Relaxed crystal structures

Ba2ZnTeO6 (Fm-3m), relaxed in PBEsol:
{"group": "Fm-3m", "cell": {"a": 8.111}, "sites": [["Ba", "8c", 0.25, 0.25, 0.25], ["Zn", "4a", 0, 0, 0], ["Te", "4b", 0.5, 0.5, 0.5], ["O", "24e", 0.2599, 0, 0]]}
